Relaxed structures from a DFT study of an adlayer of atomic O on Al/Sc-terminated Al3Sc(111)

They can include metastable forms and reference structures, such as a clean host or a free molecule. Learned potentials proposed many of the starting structures, and made any amorphous part.

A slab (Al48OSc16), relaxed in rev-vdW-DF2 with the first 32 atoms held:
65
Lattice="11.5808 0 0 -5.7904 10.0292 0 0 0 22.5" pbc="T T F"
Sc 0 0 6
Al 2.895 0 6
Sc 5.79 0 6
Al 8.686 0 6
Al -1.448 2.507 6
Al 1.448 2.507 6
Al 4.343 2.507 6
Al 7.238 2.507 6
Sc -2.895 5.015 6
Al 0 5.015 6
Sc 2.895 5.015 6
Al 5.79 5.015 6
Al -4.343 7.522 6
Al -1.448 7.522 6
Al 1.448 7.522 6
Al 4.343 7.522 6
Al 1.448 0.836 8.364
Al 4.343 0.836 8.364
Al 7.238 0.836 8.364
Al 10.133 0.836 8.364
Sc 0 3.343 8.364
Al 2.895 3.343 8.364
Sc 5.79 3.343 8.364
Al 8.686 3.343 8.364
Al -1.448 5.85 8.364
Al 1.448 5.85 8.364
Al 4.343 5.85 8.364
Al 7.238 5.85 8.364
Sc -2.895 8.358 8.364
Al 0 8.358 8.364
Sc 2.895 8.358 8.364
Al 5.79 8.358 8.364
Sc 2.911 1.685 10.722
Sc 8.676 1.668 10.7
Al 1.422 4.171 10.743
Sc 5.778 6.684 10.703
Al -1.465 9.186 10.741
Al 0.01 1.706 10.815
Al 5.795 1.698 10.754
Al -1.434 4.165 10.761
Al 4.362 4.175 10.751
Al 7.195 4.157 10.762
Al -2.908 6.718 10.771
Sc -0.01 6.686 10.771
Al 2.893 6.731 10.773
Al -4.315 9.196 10.811
Al 1.477 9.178 10.764
Al 4.323 9.187 10.785
Sc 2.886 5.011 13.04
Sc 8.675 5.014 13.044
Sc -0.008 10.027 13.042
Sc 0.027 0.02 13.164
Al 4.402 2.547 13.178
Al 7.215 2.51 13.248
Al 10.083 2.539 13.169
Al 7.235 7.485 13.173
Al 1.46 2.578 13.339
Al -0.009 4.957 13.278
Al 5.773 4.989 13.251
Al -1.495 7.545 13.28
Al 1.476 7.547 13.267
Al 4.319 7.519 13.27
Al -2.838 10 13.333
Al 2.872 10.002 13.254
O 1.581 0.915 14.12

A slab (Al48OSc16), relaxed in rev-vdW-DF2 with the first 32 atoms held:
65
Lattice="11.5808 0 0 -5.7904 10.0292 0 0 0 22.5" pbc="T T F"
Sc 0 0 6
Al 2.895 0 6
Sc 5.79 0 6
Al 8.686 0 6
Al -1.448 2.507 6
Al 1.448 2.507 6
Al 4.343 2.507 6
Al 7.238 2.507 6
Sc -2.895 5.015 6
Al 0 5.015 6
Sc 2.895 5.015 6
Al 5.79 5.015 6
Al -4.343 7.522 6
Al -1.448 7.522 6
Al 1.448 7.522 6
Al 4.343 7.522 6
Al 1.448 0.836 8.364
Al 4.343 0.836 8.364
Al 7.238 0.836 8.364
Al 10.133 0.836 8.364
Sc 0 3.343 8.364
Al 2.895 3.343 8.364
Sc 5.79 3.343 8.364
Al 8.686 3.343 8.364
Al -1.448 5.85 8.364
Al 1.448 5.85 8.364
Al 4.343 5.85 8.364
Al 7.238 5.85 8.364
Sc -2.895 8.358 8.364
Al 0 8.358 8.364
Sc 2.895 8.358 8.364
Al 5.79 8.358 8.364
Al 5.784 1.685 10.697
Sc -0.004 6.676 10.733
Sc 5.784 6.695 10.714
Al 1.457 9.17 10.744
Al -0.004 1.71 10.771
Sc 2.913 1.672 10.772
Sc 8.659 1.673 10.768
Al -1.439 4.159 10.778
Al 1.428 4.157 10.78
Al 4.373 4.175 10.762
Al 7.193 4.171 10.768
Al -2.896 6.73 10.766
Al 2.887 6.73 10.767
Al -4.327 9.181 10.752
Al -1.47 9.166 10.751
Al 4.316 9.183 10.755
Sc -0.002 0.009 13.049
Sc 5.785 0.065 13.09
Sc -2.898 5.042 13.055
Sc 2.893 5.045 13.054
Al -2.944 9.943 13.147
Al 2.934 9.942 13.139
Al 5.783 5.085 13.24
Al -4.327 7.542 13.245
Al -1.435 2.547 13.296
Al 1.435 2.533 13.306
Al 4.3 2.645 13.298
Al 7.28 2.636 13.312
Al -0.01 5.016 13.29
Al -1.465 7.539 13.286
Al 1.46 7.545 13.272
Al 4.324 7.542 13.253
O 5.785 1.855 14.048

A slab (Al48O4Sc16), relaxed in rev-vdW-DF2 with the first 32 atoms held:
68
Lattice="11.5808 0 0 -5.7904 10.0292 0 0 0 22.5" pbc="T T F"
Sc 0 0 6
Al 2.895 0 6
Sc 5.79 0 6
Al 8.686 0 6
Al -1.448 2.507 6
Al 1.448 2.507 6
Al 4.343 2.507 6
Al 7.238 2.507 6
Sc -2.895 5.015 6
Al 0 5.015 6
Sc 2.895 5.015 6
Al 5.79 5.015 6
Al -4.343 7.522 6
Al -1.448 7.522 6
Al 1.448 7.522 6
Al 4.343 7.522 6
Al 1.448 0.836 8.364
Al 4.343 0.836 8.364
Al 7.238 0.836 8.364
Al 10.133 0.836 8.364
Sc 0 3.343 8.364
Al 2.895 3.343 8.364
Sc 5.79 3.343 8.364
Al 8.686 3.343 8.364
Al -1.448 5.85 8.364
Al 1.448 5.85 8.364
Al 4.343 5.85 8.364
Al 7.238 5.85 8.364
Sc -2.895 8.358 8.364
Al 0 8.358 8.364
Sc 2.895 8.358 8.364
Al 5.79 8.358 8.364
Al 0.004 1.699 10.732
Al 5.808 1.712 10.749
Al -1.432 4.158 10.732
Al 1.407 4.163 10.736
Al 7.205 4.162 10.739
Al -2.913 6.73 10.714
Al 2.874 6.734 10.742
Al -4.329 9.203 10.678
Al -1.489 9.187 10.714
Al 1.48 9.178 10.746
Al 4.33 9.192 10.677
Sc 2.9 1.651 10.823
Sc 8.696 1.658 10.82
Al 4.368 4.179 10.752
Sc -0.054 6.706 10.805
Sc 5.798 6.724 10.857
Sc 2.87 5.017 13.011
Sc 5.784 0.015 13.075
Sc 11.473 0.019 13.119
Sc 8.676 5.005 13.065
Al -1.451 2.588 13.25
Al 1.4 2.595 13.226
Al 4.385 2.61 13.23
Al 0.031 4.921 13.179
Al 1.448 7.485 13.203
Al 2.87 0.1 13.311
Al 5.728 4.953 13.251
Al 4.193 7.424 13.294
Al -1.374 7.51 13.343
Al 7.221 7.463 13.251
Al 8.531 0.009 13.376
Al 7.226 2.526 13.43
O -4.296 9.13 13.943
O -2.873 6.772 14.042
O -1.56 9.183 14.041
O 4.16 9.095 14.051

A slab (Al48O4Sc16), relaxed in rev-vdW-DF2 with the first 32 atoms held:
68
Lattice="11.5808 0 0 -5.7904 10.0292 0 0 0 22.5" pbc="T T F"
Sc 0 0 6
Al 2.895 0 6
Sc 5.79 0 6
Al 8.686 0 6
Al -1.448 2.507 6
Al 1.448 2.507 6
Al 4.343 2.507 6
Al 7.238 2.507 6
Sc -2.895 5.015 6
Al 0 5.015 6
Sc 2.895 5.015 6
Al 5.79 5.015 6
Al -4.343 7.522 6
Al -1.448 7.522 6
Al 1.448 7.522 6
Al 4.343 7.522 6
Al 1.448 0.836 8.364
Al 4.343 0.836 8.364
Al 7.238 0.836 8.364
Al 10.133 0.836 8.364
Sc 0 3.343 8.364
Al 2.895 3.343 8.364
Sc 5.79 3.343 8.364
Al 8.686 3.343 8.364
Al -1.448 5.85 8.364
Al 1.448 5.85 8.364
Al 4.343 5.85 8.364
Al 7.238 5.85 8.364
Sc -2.895 8.358 8.364
Al 0 8.358 8.364
Sc 2.895 8.358 8.364
Al 5.79 8.358 8.364
Al 5.8 1.697 10.745
Sc 8.67 1.654 10.66
Al 1.442 4.182 10.685
Al 4.356 4.192 10.721
Al 2.901 6.719 10.738
Sc 5.761 6.693 10.694
Al -1.476 9.181 10.741
Al 1.47 9.18 10.731
Al -0.008 1.707 10.809
Sc 2.909 1.692 10.822
Al -1.449 4.17 10.811
Al 7.187 4.174 10.816
Sc 0.014 6.684 10.764
Al -4.339 9.205 10.784
Al 4.314 9.184 10.763
Al -2.914 6.709 10.882
Sc -0.022 10.024 13.019
Al 10.05 2.449 13.11
Sc 2.832 4.994 13.081
Al 1.504 7.611 13.106
Al 7.238 2.424 13.159
Al 4.476 2.563 13.154
Al 4.266 7.544 13.2
Al 7.134 7.52 13.226
Sc -5.784 10.024 13.153
Al 2.875 10.006 13.231
Al 1.407 2.464 13.315
Al -0.071 4.978 13.296
Al 5.649 5.017 13.337
Sc 8.639 5.012 13.282
Al -1.408 7.583 13.32
Al -2.892 9.871 13.402
O 1.279 4.088 14.111
O 7.042 5.898 14.127
O 1.587 0.883 14.162
O -1.335 5.948 14.156

A slab (Al48O4Sc16), relaxed in rev-vdW-DF2 with the first 32 atoms held:
68
Lattice="11.5808 0 0 -5.7904 10.0292 0 0 0 22.5" pbc="T T F"
Sc 0 0 6
Al 2.895 0 6
Sc 5.79 0 6
Al 8.686 0 6
Al -1.448 2.507 6
Al 1.448 2.507 6
Al 4.343 2.507 6
Al 7.238 2.507 6
Sc -2.895 5.015 6
Al 0 5.015 6
Sc 2.895 5.015 6
Al 5.79 5.015 6
Al -4.343 7.522 6
Al -1.448 7.522 6
Al 1.448 7.522 6
Al 4.343 7.522 6
Al 1.448 0.836 8.364
Al 4.343 0.836 8.364
Al 7.238 0.836 8.364
Al 10.133 0.836 8.364
Sc 0 3.343 8.364
Al 2.895 3.343 8.364
Sc 5.79 3.343 8.364
Al 8.686 3.343 8.364
Al -1.448 5.85 8.364
Al 1.448 5.85 8.364
Al 4.343 5.85 8.364
Al 7.238 5.85 8.364
Sc -2.895 8.358 8.364
Al 0 8.358 8.364
Sc 2.895 8.358 8.364
Al 5.79 8.358 8.364
Al -0.024 1.707 10.726
Al 5.79 1.707 10.732
Al -1.436 4.148 10.725
Al 1.41 4.169 10.714
Al 4.373 4.181 10.73
Al 7.197 4.16 10.734
Al -2.893 6.72 10.722
Al 2.903 6.723 10.737
Al -4.328 9.197 10.714
Al -1.487 9.182 10.717
Al 1.479 9.185 10.732
Al 4.303 9.178 10.73
Sc 8.677 1.673 10.754
Sc 5.827 6.717 10.828
Sc 2.874 1.659 10.873
Sc -0.03 6.691 10.872
Sc 5.799 0.007 13.061
Sc 11.538 0.001 13.063
Al 4.493 2.578 13.12
Sc 2.846 4.994 13.069
Sc 8.666 4.989 13.064
Al 1.575 7.622 13.129
Al 1.304 2.489 13.234
Al -0.094 4.914 13.225
Al 5.749 4.93 13.215
Al 4.244 7.53 13.22
Al 8.675 0.008 13.321
Al 7.237 2.502 13.316
Al 10.061 2.47 13.31
Al 2.865 0.082 13.37
Al -1.395 7.462 13.38
Al 7.142 7.468 13.362
O -4.292 9.134 14.046
O -1.535 9.152 14.039
O 1.318 4.115 14.081
O -2.925 6.765 14.059

A slab (Al48O4Sc16), relaxed in rev-vdW-DF2 with the first 32 atoms held:
68
Lattice="11.5808 0 0 -5.7904 10.0292 0 0 0 22.5" pbc="T T F"
Sc 0 0 6
Al 2.895 0 6
Sc 5.79 0 6
Al 8.686 0 6
Al -1.448 2.507 6
Al 1.448 2.507 6
Al 4.343 2.507 6
Al 7.238 2.507 6
Sc -2.895 5.015 6
Al 0 5.015 6
Sc 2.895 5.015 6
Al 5.79 5.015 6
Al -4.343 7.522 6
Al -1.448 7.522 6
Al 1.448 7.522 6
Al 4.343 7.522 6
Al 1.448 0.836 8.364
Al 4.343 0.836 8.364
Al 7.238 0.836 8.364
Al 10.133 0.836 8.364
Sc 0 3.343 8.364
Al 2.895 3.343 8.364
Sc 5.79 3.343 8.364
Al 8.686 3.343 8.364
Al -1.448 5.85 8.364
Al 1.448 5.85 8.364
Al 4.343 5.85 8.364
Al 7.238 5.85 8.364
Sc -2.895 8.358 8.364
Al 0 8.358 8.364
Sc 2.895 8.358 8.364
Al 5.79 8.358 8.364
Sc 2.912 1.662 10.745
Sc 8.673 1.679 10.746
Al -1.435 4.172 10.709
Al 4.343 4.178 10.702
Sc -0.012 6.693 10.746
Sc 5.806 6.677 10.745
Al -4.342 9.193 10.701
Al 1.46 9.187 10.708
Al -0.016 1.696 10.794
Al 5.784 1.71 10.776
Al 1.42 4.181 10.794
Al 7.202 4.165 10.775
Al -2.901 6.725 10.777
Al 2.879 6.71 10.795
Al -1.484 9.179 10.775
Al 4.314 9.195 10.794
Al 1.41 2.528 13.009
Sc -2.829 4.977 13.042
Al 4.307 7.543 13.008
Sc 0.066 9.991 13.041
Al 7.287 2.479 13.201
Sc 2.927 4.996 13.211
Al -1.399 7.494 13.202
Sc -5.759 10.011 13.209
Al 4.459 2.382 13.339
Al 5.957 4.977 13.339
Al -4.231 7.398 13.338
Al -2.731 9.993 13.337
Al -1.394 2.544 13.374
Al -0.008 4.952 13.376
Al 1.5 7.559 13.374
Al 2.889 9.966 13.374
O 4.53 4.071 14.06
O -4.156 9.086 14.06
O 10.047 0.885 14.156
O 1.362 5.9 14.156

A slab (Al48O8Sc16), relaxed in rev-vdW-DF2 with the first 32 atoms held:
72
Lattice="11.5808 0 0 -5.7904 10.0292 0 0 0 22.5" pbc="T T F"
Sc 0 0 6
Al 2.895 0 6
Sc 5.79 0 6
Al 8.686 0 6
Al -1.448 2.507 6
Al 1.448 2.507 6
Al 4.343 2.507 6
Al 7.238 2.507 6
Sc -2.895 5.015 6
Al 0 5.015 6
Sc 2.895 5.015 6
Al 5.79 5.015 6
Al -4.343 7.522 6
Al -1.448 7.522 6
Al 1.448 7.522 6
Al 4.343 7.522 6
Al 1.448 0.836 8.364
Al 4.343 0.836 8.364
Al 7.238 0.836 8.364
Al 10.133 0.836 8.364
Sc 0 3.343 8.364
Al 2.895 3.343 8.364
Sc 5.79 3.343 8.364
Al 8.686 3.343 8.364
Al -1.448 5.85 8.364
Al 1.448 5.85 8.364
Al 4.343 5.85 8.364
Al 7.238 5.85 8.364
Sc -2.895 8.358 8.364
Al 0 8.358 8.364
Sc 2.895 8.358 8.364
Al 5.79 8.358 8.364
Sc 8.659 1.665 10.71
Al -1.421 4.152 10.749
Al 1.425 4.171 10.699
Al 7.21 4.199 10.739
Sc -0.026 6.68 10.71
Al -1.475 9.213 10.739
Al 1.474 9.166 10.749
Al 4.32 9.185 10.699
Al -0.001 1.692 10.759
Sc 2.898 1.705 10.762
Al 5.795 1.676 10.804
Al 4.362 4.215 10.773
Al -2.891 6.69 10.803
Al 2.894 6.707 10.759
Sc 5.793 6.72 10.762
Al -4.323 9.229 10.773
Al 10.133 2.483 13.042
Al 1.448 7.497 13.043
Sc 11.504 0 13.089
Sc -2.816 4.965 13.145
Sc 2.818 5.015 13.088
Sc 0.079 9.98 13.146
Al 4.329 2.451 13.221
Al 7.224 7.467 13.224
Al 7.331 2.45 13.271
Al 1.339 2.531 13.349
Al 0.05 4.877 13.322
Al -1.354 7.465 13.273
Al 2.946 9.893 13.323
Al 2.85 0.023 13.447
Al 5.744 5.037 13.447
Al 4.234 7.546 13.351
O 5.814 3.3 13.921
O -2.872 8.315 13.923
O 4.3 0.846 14.083
O 7.402 0.847 14.1
O 1.431 0.855 14.149
O -1.283 5.861 14.099
O 4.325 5.868 14.149
O 7.195 5.861 14.083

A slab (Al48O8Sc16), relaxed in rev-vdW-DF2 with the first 32 atoms held:
72
Lattice="11.5808 0 0 -5.7904 10.0292 0 0 0 22.5" pbc="T T F"
Sc 0 0 6
Al 2.895 0 6
Sc 5.79 0 6
Al 8.686 0 6
Al -1.448 2.507 6
Al 1.448 2.507 6
Al 4.343 2.507 6
Al 7.238 2.507 6
Sc -2.895 5.015 6
Al 0 5.015 6
Sc 2.895 5.015 6
Al 5.79 5.015 6
Al -4.343 7.522 6
Al -1.448 7.522 6
Al 1.448 7.522 6
Al 4.343 7.522 6
Al 1.448 0.836 8.364
Al 4.343 0.836 8.364
Al 7.238 0.836 8.364
Al 10.133 0.836 8.364
Sc 0 3.343 8.364
Al 2.895 3.343 8.364
Sc 5.79 3.343 8.364
Al 8.686 3.343 8.364
Al -1.448 5.85 8.364
Al 1.448 5.85 8.364
Al 4.343 5.85 8.364
Al 7.238 5.85 8.364
Sc -2.895 8.358 8.364
Al 0 8.358 8.364
Sc 2.895 8.358 8.364
Al 5.79 8.358 8.364
Sc 8.649 1.663 10.705
Al 1.448 4.183 10.664
Sc -0.002 6.648 10.696
Al 2.906 6.714 10.744
Sc 5.782 6.71 10.743
Al 4.337 9.196 10.701
Al -0.004 1.682 10.787
Sc 2.89 1.724 10.77
Al 5.778 1.656 10.827
Al -1.435 4.151 10.771
Al 4.357 4.229 10.761
Al 7.214 4.205 10.753
Al -2.888 6.716 10.844
Al -4.318 9.226 10.786
Al -1.482 9.199 10.758
Al 1.455 9.171 10.755
Al 1.443 7.509 12.974
Al 10.091 2.463 13.053
Sc 2.782 5.029 13.148
Sc 5.767 9.98 13.138
Al 4.322 2.386 13.175
Sc -2.852 5.017 13.2
Al -1.4 7.508 13.207
Al 7.218 7.505 13.213
Sc 0.009 9.946 13.205
Al 1.389 2.425 13.305
Al 7.297 2.426 13.26
Al -0.058 4.942 13.28
Al 4.234 7.546 13.303
Al 2.941 9.918 13.327
Al 5.731 5.049 13.443
Al -2.939 9.824 13.6
O 5.775 3.298 13.886
O 4.244 0.84 14.123
O 7.37 0.828 14.113
O 1.261 4.039 14.115
O -1.307 5.924 14.138
O 4.311 5.89 14.138
O 7.159 5.878 14.121
O 1.483 0.852 14.19

A slab (Al48O8Sc16), relaxed in rev-vdW-DF2 with the first 32 atoms held:
72
Lattice="11.5808 0 0 -5.7904 10.0292 0 0 0 22.5" pbc="T T F"
Sc 0 0 6
Al 2.895 0 6
Sc 5.79 0 6
Al 8.686 0 6
Al -1.448 2.507 6
Al 1.448 2.507 6
Al 4.343 2.507 6
Al 7.238 2.507 6
Sc -2.895 5.015 6
Al 0 5.015 6
Sc 2.895 5.015 6
Al 5.79 5.015 6
Al -4.343 7.522 6
Al -1.448 7.522 6
Al 1.448 7.522 6
Al 4.343 7.522 6
Al 1.448 0.836 8.364
Al 4.343 0.836 8.364
Al 7.238 0.836 8.364
Al 10.133 0.836 8.364
Sc 0 3.343 8.364
Al 2.895 3.343 8.364
Sc 5.79 3.343 8.364
Al 8.686 3.343 8.364
Al -1.448 5.85 8.364
Al 1.448 5.85 8.364
Al 4.343 5.85 8.364
Al 7.238 5.85 8.364
Sc -2.895 8.358 8.364
Al 0 8.358 8.364
Sc 2.895 8.358 8.364
Al 5.79 8.358 8.364
Al -0.014 1.721 10.738
Al 5.787 1.702 10.687
Al 7.204 4.141 10.704
Al -1.428 4.166 10.693
Al 4.366 4.168 10.714
Al -2.878 6.733 10.695
Al -4.303 9.176 10.702
Al -1.473 9.189 10.678
Al 1.453 9.201 10.663
Al 4.302 9.164 10.726
Al 1.411 4.194 10.771
Al 2.888 6.715 10.772
Sc 5.835 6.673 10.837
Sc 2.909 1.658 10.861
Sc 8.659 1.677 10.92
Sc -0.024 6.723 10.873
Sc 11.563 0.001 13.038
Al 1.302 2.55 13.085
Sc -2.835 4.975 13.086
Al 4.298 7.559 13.091
Sc 0.109 9.98 13.14
Al 2.864 0.051 13.242
Al 4.305 2.499 13.226
Sc 2.829 5.036 13.197
Al 5.746 5.061 13.247
Al -1.435 7.478 13.202
Al 7.307 2.53 13.281
Al 0.002 4.918 13.346
Al 1.502 7.455 13.334
Al 7.189 7.544 13.251
Al -1.364 2.485 13.375
Al 3.06 9.986 13.364
O -1.543 9.141 13.922
O 5.803 1.783 13.958
O 4.404 4.117 14.023
O 7.128 4.186 13.999
O -2.927 6.791 13.973
O -4.28 9.178 14.033
O 1.644 9.088 14.112
O 1.293 5.894 14.229

A slab (Al48O8Sc16), relaxed in rev-vdW-DF2 with the first 32 atoms held:
72
Lattice="11.5808 0 0 -5.7904 10.0292 0 0 0 22.5" pbc="T T F"
Sc 0 0 6
Al 2.895 0 6
Sc 5.79 0 6
Al 8.686 0 6
Al -1.448 2.507 6
Al 1.448 2.507 6
Al 4.343 2.507 6
Al 7.238 2.507 6
Sc -2.895 5.015 6
Al 0 5.015 6
Sc 2.895 5.015 6
Al 5.79 5.015 6
Al -4.343 7.522 6
Al -1.448 7.522 6
Al 1.448 7.522 6
Al 4.343 7.522 6
Al 1.448 0.836 8.364
Al 4.343 0.836 8.364
Al 7.238 0.836 8.364
Al 10.133 0.836 8.364
Sc 0 3.343 8.364
Al 2.895 3.343 8.364
Sc 5.79 3.343 8.364
Al 8.686 3.343 8.364
Al -1.448 5.85 8.364
Al 1.448 5.85 8.364
Al 4.343 5.85 8.364
Al 7.238 5.85 8.364
Sc -2.895 8.358 8.364
Al 0 8.358 8.364
Sc 2.895 8.358 8.364
Al 5.79 8.358 8.364
Al -0.015 1.725 10.727
Al 5.77 1.7 10.676
Al -1.423 4.162 10.72
Al 1.421 4.15 10.721
Al 4.375 4.159 10.707
Al 7.192 4.18 10.705
Al -2.89 6.744 10.7
Al 2.893 6.756 10.733
Al -4.317 9.185 10.695
Al -1.471 9.178 10.668
Al 1.45 9.195 10.673
Al 4.287 9.2 10.703
Sc 2.888 1.645 10.857
Sc 0.004 6.706 10.896
Sc 5.779 6.729 10.9
Sc 8.639 1.679 10.991
Sc 2.885 5.015 13.047
Sc -0.027 0.064 13.093
Sc 5.763 0.078 13.112
Al 0.012 4.87 13.145
Sc 8.683 4.971 13.094
Al 2.828 0.06 13.226
Al 5.698 4.974 13.176
Al -1.447 7.487 13.227
Al 7.236 7.523 13.215
Al 8.685 0.046 13.302
Al 7.218 2.529 13.348
Al -1.328 2.589 13.261
Al 1.423 2.596 13.277
Al 4.205 2.643 13.331
Al 1.403 7.459 13.282
Al 4.325 7.459 13.319
O -1.583 9.149 13.931
O -2.906 6.765 14.008
O -4.296 9.142 14.005
O 1.508 9.122 13.973
O 4.25 9.117 14.022
O 5.679 1.851 14.056
O 7.075 4.177 14.062
O 2.847 6.741 14.095

A slab (Al48O12Sc16), relaxed in rev-vdW-DF2 with the first 32 atoms held:
76
Lattice="11.5808 0 0 -5.7904 10.0292 0 0 0 22.5" pbc="T T F"
Sc 0 0 6
Al 2.895 0 6
Sc 5.79 0 6
Al 8.686 0 6
Al -1.448 2.507 6
Al 1.448 2.507 6
Al 4.343 2.507 6
Al 7.238 2.507 6
Sc -2.895 5.015 6
Al 0 5.015 6
Sc 2.895 5.015 6
Al 5.79 5.015 6
Al -4.343 7.522 6
Al -1.448 7.522 6
Al 1.448 7.522 6
Al 4.343 7.522 6
Al 1.448 0.836 8.364
Al 4.343 0.836 8.364
Al 7.238 0.836 8.364
Al 10.133 0.836 8.364
Sc 0 3.343 8.364
Al 2.895 3.343 8.364
Sc 5.79 3.343 8.364
Al 8.686 3.343 8.364
Al -1.448 5.85 8.364
Al 1.448 5.85 8.364
Al 4.343 5.85 8.364
Al 7.238 5.85 8.364
Sc -2.895 8.358 8.364
Al 0 8.358 8.364
Sc 2.895 8.358 8.364
Al 5.79 8.358 8.364
Sc 2.929 1.675 10.689
Al 5.798 1.688 10.743
Sc 8.674 1.686 10.722
Al -1.433 4.164 10.672
Al 1.421 4.17 10.719
Al 4.348 4.208 10.709
Al 7.213 4.197 10.722
Al -2.927 6.699 10.731
Al -1.472 9.181 10.748
Al 1.456 9.184 10.729
Al 0.01 1.711 10.805
Sc -0.033 6.674 10.75
Al 2.868 6.714 10.828
Sc 5.775 6.694 10.768
Al -4.338 9.196 10.774
Al 4.314 9.204 10.813
Sc -2.818 4.973 13.028
Al 1.477 2.529 13.076
Al 4.323 2.493 13.126
Al 7.266 2.52 13.131
Sc 2.818 4.941 13.147
Al -1.442 2.607 13.238
Al -1.456 7.474 13.156
Sc -0.001 10.022 13.178
Sc -0.003 0.074 13.277
Al -0.023 4.814 13.33
Al 2.883 0.079 13.35
Al 8.711 0.067 13.391
Al 5.822 5.09 13.384
Al 1.407 7.431 13.426
Al 4.383 7.443 13.374
Al 7.188 7.446 13.366
O 5.788 3.346 13.831
O -2.904 8.37 13.861
O 2.883 8.362 13.937
O 4.287 0.938 14.05
O 7.305 0.948 14.042
O 1.538 0.987 14.1
O 10.047 1.007 14.133
O 1.295 5.803 14.137
O 4.35 5.802 14.139
O 7.31 5.807 14.135
O -0.067 8.223 14.053
O 5.786 8.291 14.129

A slab (Al48O12Sc16), relaxed in rev-vdW-DF2 with the first 32 atoms held:
76
Lattice="11.5808 0 0 -5.7904 10.0292 0 0 0 22.5" pbc="T T F"
Sc 0 0 6
Al 2.895 0 6
Sc 5.79 0 6
Al 8.686 0 6
Al -1.448 2.507 6
Al 1.448 2.507 6
Al 4.343 2.507 6
Al 7.238 2.507 6
Sc -2.895 5.015 6
Al 0 5.015 6
Sc 2.895 5.015 6
Al 5.79 5.015 6
Al -4.343 7.522 6
Al -1.448 7.522 6
Al 1.448 7.522 6
Al 4.343 7.522 6
Al 1.448 0.836 8.364
Al 4.343 0.836 8.364
Al 7.238 0.836 8.364
Al 10.133 0.836 8.364
Sc 0 3.343 8.364
Al 2.895 3.343 8.364
Sc 5.79 3.343 8.364
Al 8.686 3.343 8.364
Al -1.448 5.85 8.364
Al 1.448 5.85 8.364
Al 4.343 5.85 8.364
Al 7.238 5.85 8.364
Sc -2.895 8.358 8.364
Al 0 8.358 8.364
Sc 2.895 8.358 8.364
Al 5.79 8.358 8.364
Sc 8.652 1.649 10.707
Sc 2.903 1.688 10.712
Al -1.448 4.144 10.73
Al 1.424 4.173 10.684
Al 4.353 4.199 10.712
Al -2.912 6.702 10.736
Sc -0.011 6.672 10.74
Al 2.901 6.714 10.745
Al 1.448 9.178 10.743
Al -0.014 1.721 10.794
Al 5.789 1.679 10.759
Al 7.226 4.163 10.782
Sc 5.786 6.688 10.758
Al -4.326 9.195 10.785
Al -1.487 9.178 10.75
Al 4.328 9.203 10.78
Sc 2.864 4.983 13.013
Al 4.319 2.509 13.115
Sc -2.833 5.005 13.121
Sc 0.016 0.095 13.243
Al 1.457 2.631 13.199
Al 0.047 4.883 13.188
Al 1.437 7.397 13.239
Sc -0.015 9.973 13.197
Al 8.692 0.076 13.331
Al -1.465 2.588 13.269
Al -1.451 7.429 13.259
Al 7.191 7.509 13.347
Al 2.872 0.107 13.382
Al 7.276 2.504 13.351
Al 5.777 5.106 13.402
Al 4.368 7.462 13.373
O 5.758 3.359 13.855
O -2.892 8.404 13.898
O 2.873 8.368 13.866
O 4.288 0.954 14.049
O 0.001 8.158 14.044
O 7.276 0.867 14.082
O 1.528 1.039 14.119
O 10.055 0.959 14.096
O 8.669 3.3 14.122
O 4.293 5.826 14.15
O 7.234 5.892 14.117
O 5.773 8.32 14.104

A slab (Al48O12Sc16), relaxed in rev-vdW-DF2 with the first 32 atoms held:
76
Lattice="11.5808 0 0 -5.7904 10.0292 0 0 0 22.5" pbc="T T F"
Sc 0 0 6
Al 2.895 0 6
Sc 5.79 0 6
Al 8.686 0 6
Al -1.448 2.507 6
Al 1.448 2.507 6
Al 4.343 2.507 6
Al 7.238 2.507 6
Sc -2.895 5.015 6
Al 0 5.015 6
Sc 2.895 5.015 6
Al 5.79 5.015 6
Al -4.343 7.522 6
Al -1.448 7.522 6
Al 1.448 7.522 6
Al 4.343 7.522 6
Al 1.448 0.836 8.364
Al 4.343 0.836 8.364
Al 7.238 0.836 8.364
Al 10.133 0.836 8.364
Sc 0 3.343 8.364
Al 2.895 3.343 8.364
Sc 5.79 3.343 8.364
Al 8.686 3.343 8.364
Al -1.448 5.85 8.364
Al 1.448 5.85 8.364
Al 4.343 5.85 8.364
Al 7.238 5.85 8.364
Sc -2.895 8.358 8.364
Al 0 8.358 8.364
Sc 2.895 8.358 8.364
Al 5.79 8.358 8.364
Sc 2.904 1.657 10.714
Sc 8.651 1.712 10.661
Al 1.454 4.147 10.716
Al -1.423 4.188 10.705
Al 7.218 4.204 10.713
Sc 0.015 6.676 10.731
Al 2.92 6.692 10.72
Sc 5.8 6.681 10.727
Al -0.014 1.7 10.781
Al 5.774 1.67 10.764
Al 4.345 4.171 10.799
Al -2.883 6.711 10.797
Al -4.341 9.193 10.79
Al -1.463 9.178 10.774
Al 1.47 9.184 10.767
Al 4.311 9.189 10.782
Al 7.272 2.47 13.112
Al 10.071 2.525 13.092
Sc -2.852 4.952 13.106
Al 8.683 0.032 13.223
Al -0.052 4.844 13.2
Sc 2.788 5.058 13.154
Al 1.504 7.545 13.151
Sc 0.039 9.985 13.232
Sc 11.52 0.027 13.254
Al 2.867 0.059 13.347
Al 1.421 2.586 13.331
Al 4.233 7.521 13.349
Al 4.277 2.504 13.363
Al 5.75 5.07 13.373
Al -1.393 7.437 13.42
Al 7.171 7.459 13.382
O 5.821 3.327 13.839
O -2.9 8.347 13.904
O 1.488 0.935 14.095
O 4.281 0.863 14.086
O 7.331 0.934 14.053
O 10.009 0.974 14.074
O 2.887 3.309 14.127
O -1.335 5.796 14.102
O 7.208 5.814 14.102
O 4.348 5.879 14.12
O 0.071 8.198 14.105
O 5.731 8.253 14.105
